Relaxed structures from a DFT study of these cases:
- a Ge dangling bond (backed by two Ge and one O) with added H near the interface of HfO2 on Ge(001)
- a Ge dangling bond (backed by two Ge and one O) near the interface of HfO2 on Ge(001)

They can include metastable forms and reference structures, such as a clean host or a free molecule. Learned potentials proposed many of the starting structures, and made any amorphous part.

A periodic cell (Ge88H5Hf37O86, net moment 1 μB), relaxed in r2SCAN:
216
Lattice="11.3521 0 0 0 11.3521 0 -0.0988 -0.4446 27.7928" pbc="T T T"
Ge 11.08 8.839 0.392
Ge 0.438 2.478 0.48
Ge 8.2 5.531 0.511
Ge 5.892 7.949 0.489
Ge 8.749 0.029 0.641
Ge 2.719 0.055 0.589
Ge 5.158 3.251 0.66
Ge 3.35 5.024 0.674
Ge 9.861 7.047 1.642
Ge 7.108 9.801 1.682
Ge 4.235 1.391 1.93
Ge 1.327 9.912 1.93
Ge 10.127 1.423 2.021
Ge 1.527 4.101 1.982
Ge 6.974 4.126 2.037
Ge 4.252 6.897 1.975
Ge 11.321 5.622 3.151
Ge 8.518 8.431 3.216
Ge 5.681 11.209 3.16
Ge 8.547 2.772 3.317
Ge 2.795 8.425 3.256
Ge 2.849 2.683 3.487
Ge 5.679 5.587 3.5
Ge 0.027 11.269 3.473
Ge 7.155 1.213 4.586
Ge 9.933 4.247 4.71
Ge 1.396 6.972 4.664
Ge 9.916 9.786 4.744
Ge 4.249 9.858 4.676
Ge 7.115 7.087 4.754
Ge 1.416 1.327 4.884
Ge 4.294 4.103 4.884
Ge 2.813 5.579 6.147
Ge 0.003 8.376 6.129
Ge 8.505 11.23 6.122
Ge 11.32 2.806 6.185
Ge 8.533 5.676 6.154
Ge 5.655 8.47 6.153
Ge 2.843 11.228 6.196
Ge 5.962 2.456 6.383
H 6.95 1.517 7.269
Ge 4.196 1.308 7.643
Ge 9.859 1.365 7.557
Ge 1.386 4.231 7.603
Ge 7.111 4.274 7.58
Ge 4.187 7.05 7.55
Ge 9.932 7.048 7.62
Ge 1.379 9.814 7.566
Ge 7.062 9.897 7.584
Ge 11.303 -0.086 8.947
Ge 5.647 -0.085 9.045
Ge 2.803 2.793 9
Ge 8.502 2.831 9.011
Ge -0.023 5.621 9.037
Ge 5.611 5.633 8.958
Ge 2.773 8.42 9.014
Ge 8.505 8.497 9.01
Ge 1.38 1.32 10.344
Ge 7.062 7.033 10.345
Ge 7.095 1.372 10.403
Ge 4.23 4.213 10.441
Ge 4.218 9.818 10.402
Ge 9.97 4.17 10.455
Ge 1.354 7.038 10.484
Ge 9.938 9.891 10.484
Ge 2.787 -0.086 11.755
Ge 0.031 2.683 11.84
Ge 5.671 2.762 11.825
Ge 8.524 5.673 11.751
Ge 5.618 8.377 11.784
Ge 8.56 0.036 11.876
Ge 2.733 5.573 11.88
Ge -0.013 8.47 11.978
Ge 7.272 4.096 13.131
Ge 7.038 9.919 13.075
Ge 4.142 1.369 13.166
Ge 4.179 6.971 13.248
Ge 1.319 4.149 13.321
Ge 1.466 9.933 13.344
Ge 10.028 1.347 13.423
Ge 9.882 7.003 13.356
Ge 5.884 5.634 14.306
Ge 5.49 -0.171 14.439
Ge 8.174 8.363 14.544
Ge 9.106 3.293 14.607
Ge 10.801 5.099 14.55
Ge 3.17 8.736 14.63
Ge 2.611 2.547 14.687
O 6.751 7.217 14.704
Ge 0.251 0.086 14.912
O 4.37 10.001 15.235
O 1.466 1.345 15.53
H 6.297 0.494 15.569
O 5.835 5.186 16.019
H 11.245 5.351 15.979
O 3.531 2.841 16.124
O 2.567 8.456 16.229
O 8.693 3.002 16.311
O 7.976 8.804 16.254
O 10.866 10.795 16.342
O 2.984 5.628 16.356
O 8.446 5.922 16.669
Hf 6.556 7.103 16.857
O -0.011 7.908 17.018
O 4.934 8.054 17.191
O 4.302 0.53 17.336
Hf 1.81 6.898 17.428
O 8.061 0.486 17.484
O 5.76 3.015 17.504
Hf 7.472 4.167 17.468
Hf 3.962 4.395 17.548
O 2.057 10.642 17.533
Hf 3.994 9.799 17.563
Hf 2.402 1.305 17.717
O 0.236 5.64 17.918
Hf 6.186 1.09 17.957
Hf 0.226 9.707 18.042
O 2.174 3.328 18.104
Hf 9.804 6.711 18.19
Hf 8.148 9.811 18.153
O 6.084 10.266 18.192
O 5.811 5.611 18.363
Hf 9.712 1.542 18.503
O 7.582 7.696 18.523
O 0.476 1.198 18.574
O 9.835 8.611 18.84
O 9.836 10.889 18.845
O 2.782 5.672 18.892
O 1.851 8.325 18.894
O 8.013 2.697 18.974
O 10.437 3.467 18.962
O 8.299 5.24 18.967
Hf 0.879 4.268 19.291
O 3.933 9.882 19.577
O 2.864 1.118 19.749
O 5.736 0.96 19.857
O 4.228 3.752 19.857
Hf 6.759 6.426 19.932
O 0.568 10.21 20.063
O 7.731 10.171 20.129
O 10.216 6.127 20.172
Hf 9.046 4.012 20.465
O 5.943 8.152 20.507
O 10.061 1.371 20.602
Hf 5.728 10.23 20.576
Hf 0.978 0.855 20.661
O 1.241 2.874 20.822
Hf 3.389 5.427 20.847
Hf 2.403 9.094 20.754
Hf 4.413 2.079 20.887
O 1.232 5.445 21.012
Hf 9.566 10.386 20.954
O 7.832 5.424 21.334
O 3.333 7.352 21.331
O 5.352 5.772 21.474
O 10.445 3.921 21.909
Hf 10.972 6.741 21.93
O 9.532 8.569 21.898
O 4.166 9.542 22.041
O 2.011 10.838 21.988
O 8.052 3.004 22.054
O 0.89 8.318 22.135
O 5.427 0.316 22.217
O 8.363 0.133 22.349
O 10.897 -0.136 22.361
Hf 5.156 7.754 22.401
O 3.209 1.744 22.473
O 5.335 3.138 22.485
O 3.035 4.389 22.533
Hf 1.008 3.89 22.625
Hf 9.666 1.833 22.732
O 6.744 9.211 22.716
Hf 6.764 4.487 22.766
Hf 3.648 -0.127 23.293
O 9.532 6.434 23.349
O 0.354 2.047 23.384
O 6.767 6.69 23.374
O 0.634 5.72 23.526
Hf 0.599 9.876 23.45
Hf 8.378 8.198 23.637
Hf 6.809 -0.188 23.728
Hf 3.86 3.198 23.968
O 4.599 7.482 24.328
O 2.434 9.873 24.307
O 9.56 3.399 24.42
O 10.328 9.057 24.431
O 9.266 0.975 24.602
O 5.004 10.42 24.616
O 6.699 1.628 24.728
O 1.875 3.69 24.665
O 7.391 4.527 24.727
O 4.894 4.719 24.77
O 3.115 1.393 24.916
O 7.967 9.878 24.886
O 0.283 -0.138 25.13
Hf 9.383 5.378 25.057
Hf 1.141 1.72 25.231
Hf 6.085 6.298 25.289
Hf 1.453 5.728 25.442
O 8.13 6.991 25.462
Hf 8.24 2.451 25.612
Hf 3.684 8.872 25.552
Hf 9.709 10.631 25.578
O 2.183 7.526 25.681
O 11.004 5.74 26.165
O 11.219 2.489 26.653
O 5.229 7.794 26.651
O 8.64 4.107 26.945
O 2.601 4.958 26.922
H 0.299 8.056 26.863
O 8.499 0.595 26.974
H 5.532 2.418 27.038
O 3.41 9.944 27.238
O 1.583 0.873 27.569
O 6.706 6.045 27.597
O 9.859 9.778 27.572

A periodic cell (Ge88H5Hf37O86, net moment 1 μB), relaxed in r2SCAN:
216
Lattice="11.3521 0 0 0 11.3521 0 -0.0988 -0.4446 27.7928" pbc="T T T"
Ge 11.055 8.852 0.395
Ge 0.419 2.494 0.469
Ge 8.183 5.546 0.514
Ge 5.883 7.982 0.484
Ge 8.728 0.044 0.643
Ge 2.706 0.071 0.592
Ge 5.151 3.249 0.664
Ge 3.345 5.02 0.655
Ge 9.837 7.067 1.654
Ge 7.081 9.835 1.713
Ge 4.23 1.395 1.944
Ge 4.228 6.916 1.924
Ge 1.302 9.926 1.925
Ge 10.113 1.44 2.011
Ge 1.498 4.122 1.956
Ge 6.965 4.132 2.04
Ge 11.304 5.642 3.147
Ge 2.777 8.422 3.215
Ge 8.492 8.45 3.233
Ge 5.672 11.248 3.225
Ge 8.54 2.773 3.325
Ge 2.805 2.7 3.458
Ge 5.661 5.64 3.454
Ge 0 11.287 3.468
Ge 7.108 1.316 4.677
Ge 9.918 4.264 4.701
Ge 1.363 7.011 4.651
Ge 4.198 9.845 4.656
Ge 4.214 4.198 4.795
Ge 7.092 7.096 4.772
Ge 9.865 9.838 4.754
Ge 1.379 1.353 4.88
Ge 5.726 2.809 6.095
Ge 2.766 5.62 6.135
Ge 11.316 8.403 6.118
Ge 8.459 -0.087 6.17
Ge 11.302 2.827 6.189
Ge 8.512 5.657 6.164
Ge 5.636 8.493 6.166
Ge 2.769 11.201 6.16
H 5.538 0.029 6.368
Ge 4.61 0.993 7.28
Ge 4.212 7.021 7.546
Ge 9.892 1.341 7.57
Ge 1.442 4.178 7.602
Ge 7.099 4.198 7.563
Ge 9.964 6.999 7.606
Ge 1.366 9.794 7.576
Ge 7.111 9.832 7.632
Ge 2.928 2.707 8.915
Ge -0.027 -0.101 8.973
Ge 8.504 2.779 8.997
Ge 0.018 5.581 9.032
Ge 5.631 5.589 8.962
Ge 2.793 8.401 9.001
Ge 8.565 8.433 9.029
Ge 5.747 -0.147 9.13
Ge 1.433 1.338 10.303
Ge 7.074 7.005 10.343
Ge 4.226 4.18 10.424
Ge 9.964 4.156 10.428
Ge 4.21 9.811 10.412
Ge 7.125 1.367 10.456
Ge 1.369 7.025 10.477
Ge 9.959 9.87 10.497
Ge 2.782 -0.083 11.76
Ge 0.041 2.677 11.816
Ge 5.677 2.768 11.841
Ge 8.528 5.65 11.761
Ge 5.632 8.365 11.781
Ge 8.587 0.014 11.903
Ge 2.741 5.561 11.877
Ge 0.006 8.455 11.989
Ge 7.05 9.902 13.081
Ge 4.158 1.354 13.167
Ge 7.29 4.075 13.154
Ge 4.191 6.956 13.243
Ge 1.328 4.134 13.306
Ge 10.059 1.335 13.424
Ge 9.897 6.984 13.357
Ge 1.482 9.92 13.351
Ge 5.897 5.624 14.31
Ge 5.506 -0.182 14.445
Ge 9.129 3.275 14.625
Ge 10.82 5.085 14.555
Ge 8.187 8.347 14.55
Ge 3.188 8.727 14.635
Ge 2.626 2.537 14.684
O 6.762 7.207 14.707
Ge 0.269 0.077 14.919
O 4.388 9.991 15.242
O 1.484 1.338 15.534
H 6.316 0.483 15.573
O 5.837 5.181 16.023
H 11.276 5.336 15.981
O 3.548 2.853 16.112
O 2.576 8.454 16.231
O 8.725 2.989 16.333
O 7.986 8.796 16.257
O 10.872 10.794 16.346
O 2.988 5.632 16.355
O 8.451 5.913 16.67
Hf 6.559 7.098 16.863
O -0.005 7.907 17.018
O 4.938 8.049 17.195
O 4.304 0.53 17.335
Hf 1.813 6.898 17.43
O 8.062 0.484 17.484
O 5.769 3.012 17.502
Hf 7.481 4.161 17.472
Hf 3.969 4.397 17.543
O 2.06 10.638 17.536
Hf 4 9.796 17.567
Hf 2.404 1.3 17.726
O 0.238 5.639 17.919
Hf 6.187 1.087 17.959
Hf 0.229 9.705 18.046
O 2.181 3.325 18.095
Hf 9.806 6.71 18.193
Hf 8.151 9.81 18.154
O 6.085 10.264 18.187
O 5.814 5.608 18.366
Hf 9.713 1.545 18.499
O 7.585 7.693 18.526
O 0.477 1.201 18.575
O 9.837 8.612 18.835
O 9.836 10.892 18.849
O 2.785 5.669 18.89
O 1.851 8.324 18.897
O 8.015 2.695 18.979
O 10.438 3.47 18.966
O 8.299 5.239 18.97
Hf 0.885 4.262 19.286
O 3.936 9.882 19.58
O 2.863 1.116 19.754
O 5.736 0.957 19.858
O 4.229 3.751 19.857
Hf 6.76 6.426 19.936
O 0.571 10.213 20.064
O 7.729 10.17 20.128
O 10.213 6.135 20.173
Hf 9.046 4.013 20.469
O 5.941 8.151 20.508
O 10.063 1.374 20.605
Hf 5.729 10.23 20.584
Hf 0.973 0.856 20.668
O 1.242 2.875 20.82
Hf 3.389 5.428 20.845
Hf 2.402 9.098 20.756
Hf 4.414 2.08 20.889
O 1.232 5.445 21.006
Hf 9.561 10.395 20.958
O 7.832 5.426 21.339
O 3.331 7.353 21.33
O 5.351 5.774 21.476
O 10.444 3.926 21.912
Hf 10.971 6.746 21.93
O 9.53 8.575 21.898
O 4.162 9.545 22.044
O 2.007 10.842 21.992
O 8.049 3.008 22.056
O 0.889 8.322 22.137
O 5.422 0.321 22.219
O 8.358 0.139 22.348
O 10.894 -0.135 22.363
Hf 5.151 7.757 22.403
O 3.206 1.75 22.473
O 5.334 3.139 22.486
O 3.035 4.393 22.531
Hf 1.008 3.894 22.622
Hf 9.663 1.839 22.735
O 6.739 9.22 22.712
Hf 6.76 4.491 22.77
Hf 3.643 -0.121 23.296
O 0.351 2.048 23.379
O 9.534 6.441 23.352
O 6.765 6.7 23.374
O 0.639 5.727 23.52
Hf 0.594 9.879 23.454
Hf 8.376 8.205 23.636
Hf 6.804 -0.18 23.731
Hf 3.857 3.203 23.968
O 4.591 7.486 24.328
O 2.429 9.878 24.309
O 9.556 3.406 24.421
O 10.322 9.062 24.434
O 9.261 0.98 24.603
O 5.001 10.428 24.618
O 6.697 1.638 24.728
O 1.868 3.691 24.656
O 7.389 4.536 24.729
O 4.896 4.728 24.759
O 3.112 1.397 24.915
O 7.962 9.884 24.883
O 0.278 -0.134 25.132
Hf 9.38 5.385 25.06
Hf 1.135 1.725 25.229
Hf 6.083 6.31 25.289
Hf 1.454 5.734 25.436
O 8.129 7 25.462
Hf 8.237 2.459 25.616
Hf 3.68 8.881 25.557
Hf 9.702 10.638 25.58
O 2.184 7.53 25.693
O 11.007 5.742 26.162
O 11.195 2.485 26.638
O 5.248 7.831 26.637
O 8.633 4.123 26.948
O 2.61 4.939 26.894
H 0.266 8.057 26.866
O 8.483 0.606 26.971
H 5.532 2.404 27.047
O 3.394 9.954 27.241
O 1.582 0.899 27.568
O 6.696 6.067 27.599
O 9.832 9.787 27.573

A periodic cell (Ge88H5Hf37O86, net moment 1 μB), relaxed in r2SCAN:
216
Lattice="11.3521 0 0 0 11.3521 0 -0.0988 -0.4446 27.7928" pbc="T T T"
Ge 11.086 8.833 0.391
Ge 0.422 2.481 0.483
Ge 8.198 5.532 0.513
Ge 5.893 7.965 0.482
Ge 2.714 0.06 0.591
Ge 5.162 3.238 0.645
Ge 8.769 0.02 0.651
Ge 3.352 5.004 0.668
Ge 9.866 7.046 1.642
Ge 7.117 9.807 1.685
Ge 4.244 1.391 1.929
Ge 4.246 6.9 1.936
Ge 1.312 9.919 1.927
Ge 1.519 4.087 1.984
Ge 6.976 4.109 2.031
Ge 10.133 1.417 2.056
Ge 11.325 5.622 3.153
Ge 2.781 8.414 3.209
Ge 8.515 8.422 3.216
Ge 5.712 11.238 3.163
Ge 8.533 2.756 3.353
Ge 2.828 2.651 3.489
Ge 5.68 5.61 3.455
Ge 0.056 11.27 3.512
Ge 4.292 9.811 4.576
Ge 7.1 1.27 4.69
Ge 9.954 4.23 4.71
Ge 1.382 6.996 4.658
Ge 9.879 9.818 4.734
Ge 4.242 4.161 4.798
Ge 7.141 7.048 4.758
Ge 1.486 1.266 4.973
Ge 5.706 2.738 6.128
Ge 2.792 5.603 6.131
Ge 11.305 8.387 6.11
Ge 5.669 8.451 6.117
Ge -0.007 2.783 6.193
Ge 8.539 5.622 6.168
Ge 8.484 11.249 6.155
Ge 3.131 10.977 6.445
H 4.091 9.989 7.305
Ge 4.192 7.055 7.533
Ge 4.31 1.426 7.639
Ge 9.867 1.368 7.57
Ge 1.389 4.236 7.6
Ge 7.086 4.189 7.551
Ge 9.918 7.034 7.614
Ge 1.3 9.793 7.587
Ge 7.05 9.879 7.581
Ge 5.615 5.607 8.936
Ge 11.28 -0.082 8.966
Ge 5.686 -0.049 9.041
Ge 2.829 2.82 8.999
Ge 8.488 2.803 9.007
Ge -0.021 5.626 9.033
Ge 2.747 8.408 9.011
Ge 8.501 8.49 9.009
Ge 1.398 1.325 10.325
Ge 7.055 7.021 10.326
Ge 7.12 1.359 10.438
Ge 9.956 4.174 10.432
Ge 4.206 9.842 10.361
Ge 4.234 4.228 10.454
Ge 1.358 7.025 10.499
Ge 9.928 9.884 10.497
Ge 8.518 5.673 11.747
Ge 5.612 8.39 11.75
Ge 2.791 -0.08 11.751
Ge 0.028 2.684 11.816
Ge 5.676 2.764 11.825
Ge 8.574 0.03 11.904
Ge 2.732 5.57 11.898
Ge -0.012 8.466 11.978
Ge 7.27 4.098 13.133
Ge 7.031 9.914 13.069
Ge 4.146 1.373 13.165
Ge 4.182 6.988 13.237
Ge 1.31 4.142 13.317
Ge 1.466 9.936 13.339
Ge 10.044 1.353 13.427
Ge 9.879 7.005 13.352
Ge 5.88 5.641 14.3
Ge 5.49 -0.17 14.436
Ge 10.799 5.103 14.547
Ge 8.171 8.365 14.54
Ge 9.107 3.297 14.605
Ge 3.17 8.742 14.629
Ge 2.613 2.548 14.686
O 6.75 7.22 14.701
Ge 0.259 0.089 14.915
O 4.367 10.008 15.236
O 1.479 1.342 15.535
H 6.305 0.489 15.565
O 5.83 5.191 16.014
H 11.248 5.356 15.973
O 3.538 2.852 16.116
O 2.568 8.459 16.227
O 8.694 3.004 16.308
O 7.977 8.809 16.25
O 10.871 10.799 16.343
O 2.985 5.633 16.353
O 8.446 5.925 16.664
Hf 6.557 7.106 16.854
O -0.009 7.91 17.017
O 4.936 8.058 17.19
O 4.307 0.536 17.337
Hf 1.813 6.901 17.426
O 8.064 0.488 17.485
O 5.762 3.019 17.502
Hf 7.474 4.169 17.465
Hf 3.966 4.4 17.542
O 2.061 10.644 17.537
Hf 3.998 9.803 17.561
Hf 2.406 1.306 17.723
O 0.239 5.64 17.912
Hf 6.191 1.097 17.961
Hf 0.229 9.709 18.043
O 2.18 3.329 18.102
Hf 9.808 6.713 18.185
Hf 8.15 9.813 18.153
O 6.086 10.271 18.195
O 5.814 5.613 18.359
Hf 9.715 1.543 18.504
O 7.583 7.7 18.52
O 0.48 1.199 18.577
O 9.837 8.612 18.838
O 9.839 10.89 18.847
O 2.786 5.673 18.89
O 1.849 8.325 18.895
O 8.016 2.7 18.969
O 10.441 3.468 18.959
O 8.302 5.244 18.962
Hf 0.884 4.271 19.288
O 3.934 9.883 19.575
O 2.867 1.12 19.755
O 5.738 0.965 19.86
O 4.233 3.753 19.864
Hf 6.762 6.43 19.928
O 0.57 10.213 20.063
O 7.732 10.176 20.13
O 10.223 6.126 20.166
Hf 9.053 4.017 20.459
O 5.946 8.156 20.506
O 10.062 1.375 20.603
Hf 5.728 10.234 20.573
Hf 0.979 0.857 20.665
O 1.241 2.877 20.82
Hf 3.391 5.427 20.847
Hf 2.405 9.095 20.752
Hf 4.416 2.082 20.897
O 1.237 5.446 21.01
Hf 9.567 10.387 20.956
O 7.841 5.433 21.328
O 3.337 7.354 21.326
O 5.357 5.773 21.469
O 10.446 3.932 21.909
Hf 10.971 6.74 21.928
O 9.532 8.57 21.897
O 8.053 3.008 22.042
O 4.169 9.546 22.038
O 2.011 10.839 21.988
O 0.891 8.316 22.13
O 5.425 0.321 22.22
O 10.898 -0.137 22.36
O 8.364 0.137 22.355
Hf 5.156 7.756 22.398
O 3.206 1.748 22.477
O 5.335 3.145 22.504
O 3.037 4.396 22.539
Hf 1.009 3.893 22.623
Hf 9.663 1.834 22.733
O 6.745 9.212 22.719
Hf 6.774 4.49 22.756
Hf 3.646 -0.125 23.295
O 9.53 6.434 23.349
O 0.35 2.048 23.381
O 6.763 6.691 23.371
Hf 0.601 9.874 23.445
O 0.638 5.725 23.522
Hf 8.378 8.198 23.639
Hf 6.805 -0.193 23.731
Hf 3.853 3.206 23.981
O 4.593 7.479 24.323
O 2.437 9.862 24.3
O 9.547 3.4 24.416
O 10.332 9.053 24.429
O 9.293 0.973 24.61
O 5.003 10.423 24.617
O 6.723 1.617 24.742
O 1.863 3.69 24.664
O 7.375 4.537 24.718
O 4.863 4.721 24.821
O 3.107 1.395 24.92
O 7.973 9.882 24.887
O 0.296 -0.146 25.128
Hf 9.369 5.38 25.057
Hf 1.131 1.72 25.231
Hf 6.077 6.298 25.286
Hf 1.445 5.725 25.442
O 8.126 6.997 25.461
Hf 8.261 2.435 25.628
Hf 3.682 8.869 25.553
Hf 9.72 10.624 25.579
O 2.191 7.515 25.696
O 10.993 5.743 26.157
O 5.245 7.812 26.64
O 11.188 2.468 26.653
O 8.634 4.116 26.939
O 2.55 4.927 26.937
H 0.315 8.053 26.866
O 8.521 0.595 26.988
H 5.535 2.39 27.028
O 3.395 9.946 27.234
O 1.579 0.884 27.577
O 6.708 6.053 27.604
O 9.867 9.771 27.569

A periodic cell (Ge88H5Hf37O86, charge -1), relaxed in r2SCAN:
216
Lattice="11.3521 0 0 0 11.3521 0 -0.0988 -0.4446 27.7928" pbc="T T T"
Ge 11.078 8.864 0.419
Ge 0.412 2.503 0.478
Ge 8.19 5.544 0.516
Ge 5.859 7.935 0.501
Ge 8.744 0.039 0.644
Ge 2.672 0.059 0.596
Ge 5.159 3.25 0.645
Ge 3.365 5.038 0.657
Ge 9.852 7.069 1.659
Ge 7.097 9.806 1.667
Ge 4.229 1.392 1.91
Ge 10.108 1.448 2.03
Ge 1.515 4.13 1.955
Ge 6.967 4.125 2.036
Ge 4.175 6.942 1.974
Ge 1.334 9.883 1.961
Ge 5.741 11.278 3.133
Ge -0.009 5.67 3.161
Ge 8.495 8.443 3.233
Ge 8.548 2.801 3.351
Ge 5.647 5.623 3.438
Ge 2.945 8.6 3.367
Ge 2.817 2.691 3.453
Ge 0.016 11.278 3.455
Ge 1.438 7.061 4.611
Ge 7.127 1.303 4.663
Ge 9.958 4.278 4.707
Ge 9.892 9.824 4.747
Ge 4.238 4.162 4.807
Ge 7.11 7.043 4.758
Ge 1.393 1.339 4.88
Ge 4.593 10.199 5.021
H 5.521 11.152 5.973
Ge 5.693 2.712 6.129
Ge 2.771 5.608 6.112
Ge -0.013 8.381 6.103
Ge 8.481 11.25 6.147
Ge 11.313 2.814 6.181
Ge 8.524 5.634 6.165
Ge 5.705 8.387 6.217
Ge 2.785 -0.068 6.265
Ge 7.084 4.167 7.543
Ge 4.277 1.347 7.613
Ge 9.889 1.339 7.566
Ge 1.415 4.211 7.598
Ge 4.198 6.987 7.56
Ge 9.94 7.029 7.608
Ge 1.359 9.798 7.574
Ge 7.109 9.843 7.613
Ge 5.687 -0.093 9.013
Ge 11.313 -0.106 8.972
Ge 2.86 2.794 9.003
Ge 8.499 2.78 8.993
Ge -0.006 5.603 9.018
Ge 5.633 5.571 8.96
Ge 2.787 8.401 8.997
Ge 8.554 8.476 9.038
Ge 1.404 1.326 10.33
Ge 7.073 7.009 10.332
Ge 7.103 1.348 10.417
Ge 9.959 4.162 10.427
Ge 4.224 9.827 10.373
Ge 4.238 4.211 10.472
Ge 1.362 7.029 10.478
Ge 9.958 9.878 10.517
Ge 2.796 -0.088 11.745
Ge 0.027 2.675 11.818
Ge 5.68 2.748 11.834
Ge 8.524 5.655 11.751
Ge 5.625 8.375 11.755
Ge 8.567 0.022 11.89
Ge 2.735 5.574 11.887
Ge 0.006 8.456 11.988
Ge 7.283 4.077 13.146
Ge 7.043 9.901 13.074
Ge 4.154 1.352 13.171
Ge 4.19 6.974 13.239
Ge 1.318 4.136 13.309
Ge 1.485 9.925 13.344
Ge 10.039 1.34 13.424
Ge 9.89 6.987 13.354
Ge 5.887 5.626 14.302
Ge 5.501 -0.188 14.442
Ge 8.181 8.349 14.542
Ge 9.12 3.28 14.622
Ge 10.81 5.086 14.55
Ge 3.183 8.729 14.631
Ge 2.617 2.537 14.68
O 6.755 7.208 14.709
Ge 0.26 0.077 14.905
O 4.385 9.987 15.251
O 1.474 1.337 15.532
H 6.312 0.477 15.571
O 5.829 5.184 16.02
H 11.259 5.345 15.975
O 3.531 2.842 16.12
O 2.573 8.451 16.231
O 8.715 2.993 16.334
O 7.978 8.796 16.254
O 10.872 10.787 16.337
O 2.981 5.625 16.354
O 8.444 5.914 16.675
Hf 6.556 7.098 16.858
O -0.007 7.904 17.017
O 4.93 8.038 17.21
O 4.299 0.526 17.333
Hf 1.812 6.896 17.428
O 8.059 0.484 17.484
O 5.763 3.008 17.499
Hf 7.475 4.161 17.473
Hf 3.965 4.393 17.541
O 2.057 10.639 17.535
Hf 3.993 9.79 17.562
Hf 2.4 1.303 17.71
O 0.237 5.64 17.927
Hf 6.181 1.082 17.952
Hf 0.225 9.704 18.037
O 2.177 3.325 18.101
Hf 8.148 9.808 18.15
Hf 9.803 6.707 18.195
O 6.083 10.26 18.182
O 5.814 5.601 18.367
Hf 9.708 1.545 18.5
O 7.582 7.691 18.526
O 0.473 1.202 18.568
O 9.834 8.611 18.831
O 9.835 10.89 18.843
O 2.788 5.67 18.888
O 1.854 8.323 18.893
O 8.01 2.695 18.981
O 10.433 3.469 18.967
O 8.298 5.237 18.972
Hf 0.88 4.26 19.289
O 3.935 9.883 19.578
O 2.861 1.118 19.746
O 5.732 0.954 19.852
O 4.228 3.749 19.856
Hf 6.757 6.423 19.935
O 0.569 10.21 20.057
O 7.729 10.171 20.125
O 10.208 6.136 20.177
Hf 9.04 4.009 20.472
O 5.94 8.149 20.506
O 10.057 1.372 20.6
Hf 5.728 10.228 20.582
Hf 0.974 0.852 20.658
O 1.235 2.87 20.823
Hf 3.387 5.427 20.843
Hf 2.403 9.096 20.753
Hf 4.412 2.076 20.885
O 1.23 5.442 21.003
Hf 9.56 10.396 20.956
O 7.827 5.422 21.34
O 3.33 7.351 21.33
O 5.348 5.772 21.476
O 10.442 3.921 21.912
Hf 10.972 6.743 21.933
O 9.531 8.576 21.895
O 4.165 9.543 22.04
O 2.011 10.841 21.983
O 8.047 3.006 22.058
O 0.889 8.321 22.132
O 5.424 0.319 22.215
O 8.362 0.138 22.349
O 10.9 -0.131 22.356
Hf 5.152 7.755 22.404
O 3.206 1.745 22.469
O 5.333 3.134 22.481
O 3.033 4.385 22.524
Hf 1.007 3.888 22.626
Hf 9.665 1.84 22.741
O 6.74 9.219 22.708
Hf 6.754 4.49 22.777
Hf 3.645 -0.124 23.296
O 0.349 2.051 23.393
O 9.536 6.438 23.353
O 6.768 6.701 23.37
Hf 0.598 9.88 23.45
O 0.644 5.723 23.516
Hf 8.377 8.202 23.635
Hf 6.805 -0.183 23.731
Hf 3.856 3.199 23.965
O 4.598 7.49 24.326
O 2.435 9.871 24.297
O 9.549 3.403 24.42
O 10.328 9.061 24.426
O 9.276 0.976 24.603
O 5.006 10.429 24.615
O 6.713 1.634 24.727
O 1.873 3.688 24.658
O 7.386 4.543 24.73
O 4.9 4.73 24.737
O 3.116 1.394 24.912
O 7.967 9.883 24.88
O 0.287 -0.139 25.127
Hf 9.374 5.381 25.067
Hf 1.138 1.72 25.246
Hf 6.084 6.31 25.295
Hf 1.456 5.73 25.44
O 8.128 7.006 25.457
Hf 8.251 2.444 25.631
Hf 3.676 8.876 25.564
Hf 9.711 10.631 25.582
O 2.182 7.528 25.674
O 11.006 5.736 26.156
O 11.187 2.487 26.638
O 5.222 7.805 26.65
O 8.64 4.124 26.941
O 2.617 4.946 26.893
H 0.276 8.05 26.887
O 8.495 0.607 26.969
H 5.557 2.411 27.03
O 3.363 9.968 27.218
O 1.567 0.904 27.561
O 6.697 6.05 27.58
O 9.854 9.797 27.562
